Relaxed crystal structures

AlTe (P-3m1), relaxed in r2SCAN+rVV10:
{"group": "P-3m1", "cell": {"a": 4.101, "c": 8.63}, "sites": [["Al", "2c", 0, 0, 0.1477], ["Te", "2d", "1/3", "2/3", 0.2929]]}

Li3Al5Te8 (P1), relaxed in r2SCAN+rVV10:
{"group": "P1", "cell": {"a": 6.278, "b": 6.283, "c": 12.015, "alpha": 93.1, "beta": 91, "gamma": 91.12}, "sites": [["Al", "1a", 0.96, 0.965, 0.98], ["Li", "1a", -0.0563, 0.3783, 0.2549], ["Li", "1a", 0.9437, 0.8988, 0.4903], ["Li", "1a", 0.4841, -0.0819, 0.7389], ["Al", "1a", 0.452, 0.3871, 0.497], ["Al", "1a", -0.0401, 0.4067, 0.7454], ["Al", "1a", 0.2189, 0.611, 0.088], ["Al", "1a", 0.4394, -0.1385, 0.2277], ["Te", "1a", 0.2385, 0.1874, 0.1094], ["Te", "1a", 0.7709, 0.6847, 0.1045], ["Te", "1a", 0.2073, 0.6884, 0.8661], ["Te", "1a", 0.708, 0.2013, 0.8732], ["Te", "1a", 0.7185, 0.6326, 0.6191], ["Te", "1a", 0.2062, 0.1609, 0.6232], ["Te", "1a", 0.671, 0.1293, 0.3646], ["Te", "1a", 0.2235, 0.6398, 0.3813]]}

K3Al5Te8 (C2), relaxed in r2SCAN+rVV10:
{"group": "C2", "cell": {"a": 12.011, "b": 12.143, "c": 6.858, "beta": 90.09}, "sites": [["K", "2a", 0, 0, 0], ["K", "2a", 0, 0.491, 0], ["K", "2b", 0, 0.0006, 0.5], ["Al", "2b", 0, 0.5554, 0.5], ["Al", "4c", 0.2468, 0.2516, 0.4984], ["Al", "4c", 0.2493, 0.2452, 0.0016], ["Te", "4c", 0.0822, 0.7496, 0.2539], ["Te", "4c", 0.0833, 0.2478, 0.7505], ["Te", "4c", 0.2429, 0.5818, 0.7433], ["Te", "4c", 0.2496, 0.4138, 0.2457]]}

Al7Te10 (R32), relaxed in r2SCAN+rVV10:
{"group": "R32", "cell": {"a": 14.497, "c": 18.018}, "sites": [["Al", "6c", 0, 0, 0.0717], ["Al", "18f", 0.8848, 0.0783, 0.7302], ["Al", "18f", 0.3285, 0.2523, 0.9179], ["Te", "6c", 0, 0, 0.3294], ["Te", "18f", 0.3652, 0.2313, 0.0604], ["Te", "18f", 0.8655, 0.8081, 0.8711], ["Te", "9d", 0.4152, 0, 0], ["Te", "9e", 0.8254, 0, 0.5]]}

Na3Al13Te20 (R3), relaxed in r2SCAN+rVV10:
{"group": "R3", "cell": {"a": 14.664, "c": 17.946}, "sites": [["Al", "3a", 0, 0, 0.022], ["Na", "9b", 0.2565, -0.0011, 0.5148], ["Al", "9b", 0.8853, 0.0756, 0.7513], ["Al", "9b", 0.0752, 0.8849, 0.2783], ["Al", "9b", 0.3258, 0.2525, 0.9326], ["Al", "9b", 0.2526, 0.3256, 0.0954], ["Te", "3a", 0, 0, 0.3411], ["Te", "3a", 0, 0, 0.6881], ["Te", "9b", 0.3673, 0.2329, 0.0748], ["Te", "9b", 0.2325, 0.367, 0.9535], ["Te", "9b", 0.8757, 0.8124, 0.8913], ["Te", "9b", 0.8122, 0.8753, 0.1381], ["Te", "9b", 0.4221, -0.0001, 0.0145], ["Te", "9b", 0.8247, 0.001, 0.5143]]}

KNa3Al4Te6 (C2/m), relaxed in r2SCAN:
{"group": "C2/m", "cell": {"a": 7.552, "b": 13.092, "c": 9.283, "beta": 105.84}, "sites": [["K", "2b", 0, 0.5, 0], ["Na", "2c", 0, 0, 0.5], ["Na", "4h", 0, 0.6606, 0.5], ["Al", "8j", 0.0471, 0.1672, 0.1431], ["Te", "4i", 0.2344, 0, 0.2657], ["Te", "8j", 0.266, 0.3227, 0.2664]]}

AlTe (C2/m), relaxed in r2SCAN+rVV10:
{"group": "C2/m", "cell": {"a": 17.994, "b": 4.092, "c": 10.706, "beta": 106.48}, "sites": [["Al", "4i", 0.0656, 0, 0.5863], ["Al", "4i", 0.255, 0, 0.1963], ["Al", "4i", 0.3591, 0, 0.0783], ["Te", "4i", 0.344, 0, 0.4432], ["Te", "4i", 0.0452, 0, 0.8263], ["Te", "4i", 0.3432, 0, 0.8236]]}

NaZnAl13Te20 (P1), relaxed in r2SCAN:
{"group": "P1", "cell": {"a": 10.426, "b": 10.42, "c": 10.518, "alpha": 89.44, "beta": 89.47, "gamma": 89.76}, "sites": [["Al", "1a", 0.065, 0.065, 0.065], ["Zn", "1a", 0.9294, 0.9265, 0.9351], ["Na", "1a", 0.7328, 0.257, 0.5038], ["Al", "1a", 0.6052, 0.9233, 0.6581], ["Al", "1a", 0.6467, 0.6156, 0.9244], ["Al", "1a", 0.9139, 0.6575, 0.6135], ["Al", "1a", 0.0708, 0.3905, 0.3411], ["Al", "1a", 0.3351, 0.08, 0.3883], ["Al", "1a", 0.3802, 0.3463, 0.0766], ["Al", "1a", 0.232, 0.8407, 0.6631], ["Al", "1a", 0.6549, 0.241, 0.8481], ["Al", "1a", 0.8356, 0.666, 0.2398], ["Al", "1a", 0.1464, 0.7579, 0.3338], ["Al", "1a", 0.3248, 0.1521, 0.7562], ["Al", "1a", 0.7488, 0.3347, 0.1468], ["Te", "1a", 0.3204, 0.33, 0.3265], ["Te", "1a", 0.6628, 0.6723, 0.6729], ["Te", "1a", 0.412, 0.9216, 0.825], ["Te", "1a", 0.8182, 0.4239, 0.9199], ["Te", "1a", 0.9143, 0.8259, 0.4211], ["Te", "1a", 0.0678, 0.5794, 0.1706], ["Te", "1a", 0.1635, 0.0751, 0.5766], ["Te", "1a", 0.5671, 0.1706, 0.0768], ["Te", "1a", 0.7348, 0.8079, 0.0598], ["Te", "1a", 0.0512, 0.7393, 0.805], ["Te", "1a", 0.7976, 0.0593, 0.7481], ["Te", "1a", 0.1853, 0.2579, 0.9398], ["Te", "1a", 0.9347, 0.1949, 0.2506], ["Te", "1a", 0.2526, 0.9421, 0.1938], ["Te", "1a", 0.4124, 0.5794, -0.0003], ["Te", "1a", -0.0116, 0.4208, 0.573], ["Te", "1a", 0.5706, 0.0043, 0.425], ["Te", "1a", 0.3128, 0.6817, 0.4954], ["Te", "1a", 0.4879, 0.3259, 0.6882], ["Te", "1a", 0.6682, 0.497, 0.3122]]}

NaMgAl13Te20 (P1), relaxed in r2SCAN+rVV10:
{"group": "P1", "cell": {"a": 10.347, "b": 10.357, "c": 10.474, "alpha": 89.07, "beta": 88.93, "gamma": 89.03}, "sites": [["Al", "1a", 0.069, 0.069, 0.069], ["Mg", "1a", 0.9209, 0.9183, 0.9286], ["Na", "1a", 0.7311, 0.2629, 0.5031], ["Al", "1a", 0.6072, 0.9294, 0.6577], ["Al", "1a", 0.6437, 0.6214, 0.9308], ["Al", "1a", 0.9187, 0.6577, 0.6169], ["Al", "1a", 0.0709, 0.3932, 0.3443], ["Al", "1a", 0.3374, 0.0827, 0.3906], ["Al", "1a", 0.3792, 0.3515, 0.079], ["Al", "1a", 0.2394, 0.8405, 0.6642], ["Al", "1a", 0.6541, 0.2506, 0.8481], ["Al", "1a", 0.8329, 0.6703, 0.2482], ["Al", "1a", 0.1525, 0.7606, 0.3344], ["Al", "1a", 0.3233, 0.16, 0.7583], ["Al", "1a", 0.7492, 0.338, 0.1523], ["Te", "1a", 0.3224, 0.3343, 0.3303], ["Te", "1a", 0.6659, 0.6774, 0.678], ["Te", "1a", 0.4142, 0.9275, 0.8282], ["Te", "1a", 0.8194, 0.4295, 0.924], ["Te", "1a", 0.918, 0.8304, 0.4259], ["Te", "1a", 0.0668, 0.5841, 0.1726], ["Te", "1a", 0.1634, 0.0766, 0.5803], ["Te", "1a", 0.569, 0.1743, 0.0778], ["Te", "1a", 0.719, 0.8122, 0.0735], ["Te", "1a", 0.0645, 0.7249, 0.806], ["Te", "1a", 0.7983, 0.0708, 0.739], ["Te", "1a", 0.1841, 0.2675, 0.9436], ["Te", "1a", 0.9365, 0.1975, 0.2578], ["Te", "1a", 0.2612, 0.9459, 0.1957], ["Te", "1a", 0.407, 0.5864, 0.0024], ["Te", "1a", 0.9889, 0.4191, 0.5774], ["Te", "1a", 0.5753, 0.008, 0.4234], ["Te", "1a", 0.3224, 0.6817, 0.4941], ["Te", "1a", 0.4851, 0.336, 0.6878], ["Te", "1a", 0.6635, 0.5008, 0.3185]]}

Na2LiAl13Te20 (P1), relaxed in r2SCAN:
{"group": "P1", "cell": {"a": 10.557, "b": 10.467, "c": 10.568, "alpha": 89.51, "beta": 88.91, "gamma": 89.46}, "sites": [["Al", "1a", 0.06, 0.06, 0.06], ["Li", "1a", 0.9171, 0.9124, 0.9189], ["Na", "1a", 0.7433, 0.2532, 0.5122], ["Na", "1a", 0.4971, 0.7492, 0.258], ["Al", "1a", 0.6122, 0.9265, 0.6681], ["Al", "1a", 0.6552, 0.6181, 0.9374], ["Al", "1a", 0.9258, 0.6569, 0.6263], ["Al", "1a", 0.0751, 0.391, 0.3499], ["Al", "1a", 0.3375, 0.0822, 0.4001], ["Al", "1a", 0.3864, 0.3451, 0.0883], ["Al", "1a", 0.2398, 0.842, 0.672], ["Al", "1a", 0.6589, 0.2446, 0.8543], ["Al", "1a", 0.8463, 0.6647, 0.2523], ["Al", "1a", 0.148, 0.7612, 0.3429], ["Al", "1a", 0.3312, 0.1563, 0.7684], ["Al", "1a", 0.7568, 0.3349, 0.1558], ["Te", "1a", 0.3239, 0.3307, 0.3368], ["Te", "1a", 0.6747, 0.6767, 0.6871], ["Te", "1a", 0.4179, 0.9235, 0.8314], ["Te", "1a", 0.8218, 0.4247, 0.9285], ["Te", "1a", 0.919, 0.8247, 0.4338], ["Te", "1a", 0.0756, 0.581, 0.1808], ["Te", "1a", 0.1714, 0.0772, 0.5911], ["Te", "1a", 0.5755, 0.1746, 0.0854], ["Te", "1a", 0.7407, 0.8042, 0.0773], ["Te", "1a", 0.0666, 0.733, 0.8102], ["Te", "1a", 0.7981, 0.0668, 0.7488], ["Te", "1a", 0.1969, 0.2607, 0.9537], ["Te", "1a", 0.9419, 0.1999, 0.2581], ["Te", "1a", 0.2511, 0.9486, 0.2088], ["Te", "1a", 0.422, 0.5797, 0.0132], ["Te", "1a", 0.9927, 0.4203, 0.5806], ["Te", "1a", 0.5709, 0.0023, 0.4336], ["Te", "1a", 0.3139, 0.6796, 0.5005], ["Te", "1a", 0.4924, 0.3285, 0.6971], ["Te", "1a", 0.6806, 0.496, 0.3272]]}

Na2AgAl13Te20 (P1), relaxed in r2SCAN:
{"group": "P1", "cell": {"a": 10.556, "b": 10.463, "c": 10.567, "alpha": 89.32, "beta": 88.74, "gamma": 89.3}, "sites": [["Al", "1a", 0.065, 0.065, 0.066], ["Ag", "1a", 0.9393, 0.9275, 0.9356], ["Na", "1a", 0.7416, 0.25, 0.5136], ["Na", "1a", 0.4974, 0.7464, 0.2575], ["Al", "1a", 0.6094, 0.9222, 0.6688], ["Al", "1a", 0.6551, 0.6139, 0.9359], ["Al", "1a", 0.9219, 0.6546, 0.6242], ["Al", "1a", 0.0745, 0.3899, 0.3495], ["Al", "1a", 0.3357, 0.0799, 0.4018], ["Al", "1a", 0.387, 0.3422, 0.0891], ["Al", "1a", 0.2364, 0.8383, 0.672], ["Al", "1a", 0.658, 0.2389, 0.8536], ["Al", "1a", 0.8443, 0.6625, 0.2494], ["Al", "1a", 0.1453, 0.7588, 0.3418], ["Al", "1a", 0.3292, 0.152, 0.7686], ["Al", "1a", 0.7559, 0.3311, 0.1545], ["Te", "1a", 0.3229, 0.3283, 0.3373], ["Te", "1a", 0.6714, 0.6722, 0.6856], ["Te", "1a", 0.414, 0.9186, 0.8319], ["Te", "1a", 0.821, 0.4193, 0.9266], ["Te", "1a", 0.9158, 0.8225, 0.4311], ["Te", "1a", 0.0747, 0.5793, 0.1792], ["Te", "1a", 0.1685, 0.0746, 0.5923], ["Te", "1a", 0.5752, 0.1702, 0.086], ["Te", "1a", 0.74, 0.8012, 0.073], ["Te", "1a", 0.0626, 0.7275, 0.809], ["Te", "1a", 0.7963, 0.0598, 0.749], ["Te", "1a", 0.1967, 0.2606, 0.9541], ["Te", "1a", 0.9417, 0.1979, 0.2594], ["Te", "1a", 0.2509, 0.9471, 0.2095], ["Te", "1a", 0.4218, 0.5768, 0.0137], ["Te", "1a", 0.9908, 0.4179, 0.5798], ["Te", "1a", 0.5689, -0.0006, 0.4342], ["Te", "1a", 0.3116, 0.6775, 0.4993], ["Te", "1a", 0.4905, 0.3243, 0.6978], ["Te", "1a", 0.6802, 0.4923, 0.326]]}

K2AgAl13Te20 (P1), relaxed in r2SCAN+rVV10:
{"group": "P1", "cell": {"a": 10.569, "b": 10.496, "c": 10.59, "alpha": 89.17, "beta": 90.05, "gamma": 89.12}, "sites": [["Al", "1a", 0.065, 0.065, 0.066], ["Ag", "1a", 0.9449, 0.9205, 0.9395], ["K", "1a", 0.7507, 0.2439, 0.5115], ["K", "1a", 0.4907, 0.7416, 0.2479], ["Al", "1a", 0.6056, 0.9138, 0.6736], ["Al", "1a", 0.6577, 0.6041, 0.9278], ["Al", "1a", 0.923, 0.6546, 0.6211], ["Al", "1a", 0.0822, 0.3933, 0.3477], ["Al", "1a", 0.3328, 0.0813, 0.4079], ["Al", "1a", 0.3907, 0.3359, 0.0881], ["Al", "1a", 0.2333, 0.8364, 0.6764], ["Al", "1a", 0.6555, 0.229, 0.8556], ["Al", "1a", 0.8498, 0.6619, 0.2416], ["Al", "1a", 0.1431, 0.761, 0.3459], ["Al", "1a", 0.3261, 0.1457, 0.772], ["Al", "1a", 0.7621, 0.3273, 0.1483], ["Te", "1a", 0.3299, 0.3286, 0.337], ["Te", "1a", 0.6717, 0.6646, 0.6787], ["Te", "1a", 0.4137, 0.9129, 0.8371], ["Te", "1a", 0.8231, 0.4094, 0.9199], ["Te", "1a", 0.9124, 0.8223, 0.4272], ["Te", "1a", 0.0813, 0.5824, 0.1778], ["Te", "1a", 0.164, 0.0724, 0.5933], ["Te", "1a", 0.5794, 0.1642, 0.0893], ["Te", "1a", 0.7452, 0.794, 0.0603], ["Te", "1a", 0.0623, 0.7248, 0.8106], ["Te", "1a", 0.7929, 0.0472, 0.7592], ["Te", "1a", 0.1965, 0.256, 0.9543], ["Te", "1a", 0.9515, 0.1997, 0.2554], ["Te", "1a", 0.2452, 0.9508, 0.2153], ["Te", "1a", 0.4225, 0.5617, -0.0097], ["Te", "1a", 1.0108, 0.4243, 0.5793], ["Te", "1a", 0.5618, -0.0077, 0.4411], ["Te", "1a", 0.3069, 0.6762, 0.5076], ["Te", "1a", 0.4852, 0.3145, 0.699], ["Te", "1a", 0.6895, 0.491, 0.3147]]}

K2CuAl13Te20 (P1), relaxed in r2SCAN+rVV10:
{"group": "P1", "cell": {"a": 10.503, "b": 10.457, "c": 10.51, "alpha": 89.51, "beta": 90.45, "gamma": 89.56}, "sites": [["Al", "1a", 0.06, 0.059, 0.061], ["Cu", "1a", 0.9374, 0.923, 0.9387], ["K", "1a", 0.7643, 0.2493, 0.5195], ["K", "1a", 0.5001, 0.7499, 0.25], ["Al", "1a", 0.6143, 0.919, 0.6778], ["Al", "1a", 0.6644, 0.6102, 0.9306], ["Al", "1a", 0.9295, 0.6621, 0.6273], ["Al", "1a", 0.0886, 0.3961, 0.3526], ["Al", "1a", 0.3396, 0.0856, 0.4073], ["Al", "1a", 0.3937, 0.34, 0.09], ["Al", "1a", 0.2385, 0.8444, 0.6821], ["Al", "1a", 0.6645, 0.2328, 0.8609], ["Al", "1a", 0.8582, 0.6676, 0.2449], ["Al", "1a", 0.1512, 0.765, 0.3499], ["Al", "1a", 0.3332, 0.1516, 0.7742], ["Al", "1a", 0.7677, 0.3326, 0.154], ["Te", "1a", 0.3374, 0.334, 0.3407], ["Te", "1a", 0.6766, 0.6687, 0.6801], ["Te", "1a", 0.4226, 0.9203, 0.8424], ["Te", "1a", 0.8314, 0.4166, 0.9258], ["Te", "1a", 0.9209, 0.829, 0.432], ["Te", "1a", 0.0884, 0.5843, 0.1811], ["Te", "1a", 0.1703, 0.0782, 0.593], ["Te", "1a", 0.5832, 0.1687, 0.0934], ["Te", "1a", 0.7591, 0.8034, 0.0608], ["Te", "1a", 0.0611, 0.7461, 0.8215], ["Te", "1a", 0.8062, 0.0495, 0.7696], ["Te", "1a", 0.1973, 0.2561, 0.9556], ["Te", "1a", 0.9563, 0.2007, 0.258], ["Te", "1a", 0.2493, 0.9529, 0.213], ["Te", "1a", 0.4275, 0.567, 0.9927], ["Te", "1a", 0.0231, 0.433, 0.5875], ["Te", "1a", 0.5709, 1.0002, 0.4444], ["Te", "1a", 0.3154, 0.6829, 0.5147], ["Te", "1a", 0.4953, 0.3193, 0.7016], ["Te", "1a", 0.6961, 0.4978, 0.3208]]}

NaMgAl6Te10 (P1), relaxed in r2SCAN+rVV10:
{"group": "P1", "cell": {"a": 10.481, "b": 10.404, "c": 10.54, "alpha": 89.71, "beta": 88.64, "gamma": 89.67}, "sites": [["Al", "1a", 0.072, 0.069, 0.073], ["Mg", "1a", 0.9295, 0.9212, 0.9252], ["Na", "1a", 0.738, 0.2535, 0.5145], ["Na", "1a", 0.4976, 0.7515, 0.2649], ["Mg", "1a", 0.609, 0.9215, 0.6638], ["Al", "1a", 0.6562, 0.6107, 0.9337], ["Al", "1a", 0.9172, 0.6474, 0.6261], ["Al", "1a", 0.077, 0.3885, 0.3505], ["Al", "1a", 0.3432, 0.083, 0.4012], ["Al", "1a", 0.388, 0.3432, 0.09], ["Al", "1a", 0.2424, 0.8419, 0.6766], ["Al", "1a", 0.6645, 0.2415, 0.8548], ["Al", "1a", 0.8465, 0.6627, 0.2543], ["Al", "1a", 0.1468, 0.7588, 0.3473], ["Al", "1a", 0.332, 0.1491, 0.7724], ["Al", "1a", 0.7552, 0.3299, 0.1583], ["Te", "1a", 0.326, 0.332, 0.3385], ["Te", "1a", 0.6706, 0.6578, 0.6868], ["Te", "1a", 0.408, 0.9189, 0.8452], ["Te", "1a", 0.8277, 0.422, 0.9348], ["Te", "1a", 0.9163, 0.8226, 0.4379], ["Te", "1a", 0.0764, 0.5793, 0.1809], ["Te", "1a", 0.172, 0.0751, 0.5916], ["Te", "1a", 0.575, 0.1687, 0.0832], ["Te", "1a", 0.7382, 0.8016, 0.0771], ["Te", "1a", 0.0652, 0.7213, 0.8093], ["Te", "1a", 0.8101, 0.0717, 0.7448], ["Te", "1a", 0.1943, 0.2652, 0.9541], ["Te", "1a", 0.9404, 0.1941, 0.264], ["Te", "1a", 0.2526, 0.946, 0.2111], ["Te", "1a", 0.4226, 0.5795, 0.0179], ["Te", "1a", 0.9958, 0.4135, 0.582], ["Te", "1a", 0.5756, 0.009, 0.4191], ["Te", "1a", 0.3148, 0.6771, 0.5035], ["Te", "1a", 0.4932, 0.325, 0.701], ["Te", "1a", 0.6787, 0.4939, 0.3297]]}

AlTe (P63/mmc), relaxed in r2SCAN+rVV10:
{"group": "P6_3/mmc", "cell": {"a": 4.08, "c": 17.404}, "sites": [["Al", "4f", "1/3", "2/3", 0.1764], ["Te", "4f", "1/3", "2/3", 0.6035]]}

AlTe (C2/m), relaxed in r2SCAN+rVV10:
{"group": "C2/m", "cell": {"a": 18.272, "b": 4.091, "c": 15.447, "beta": 118.86}, "sites": [["Al", "4i", 0.9751, 0, 0.064], ["Al", "4i", 0.4057, 0, 0.23], ["Al", "4i", 0.5628, 0, 0.3146], ["Al", "4i", 0.9188, 0, 0.4546], ["Te", "4i", 0.1125, 0, 0.2438], ["Te", "4i", 0.3712, 0, 0.0407], ["Te", "4i", 0.8248, 0, 0.2558], ["Te", "4i", 0.6579, 0, 0.5093]]}

AlTe (C2/m), relaxed in r2SCAN+rVV10:
{"group": "C2/m", "cell": {"a": 16.153, "b": 4.081, "c": 8.543, "beta": 115.05}, "sites": [["Al", "4i", 0.0202, 0, 0.161], ["Al", "4i", 0.584, 0, 0.5793], ["Te", "4i", 0.6348, 0, 0.3206], ["Te", "4i", 0.1395, 0, 0.8007]]}
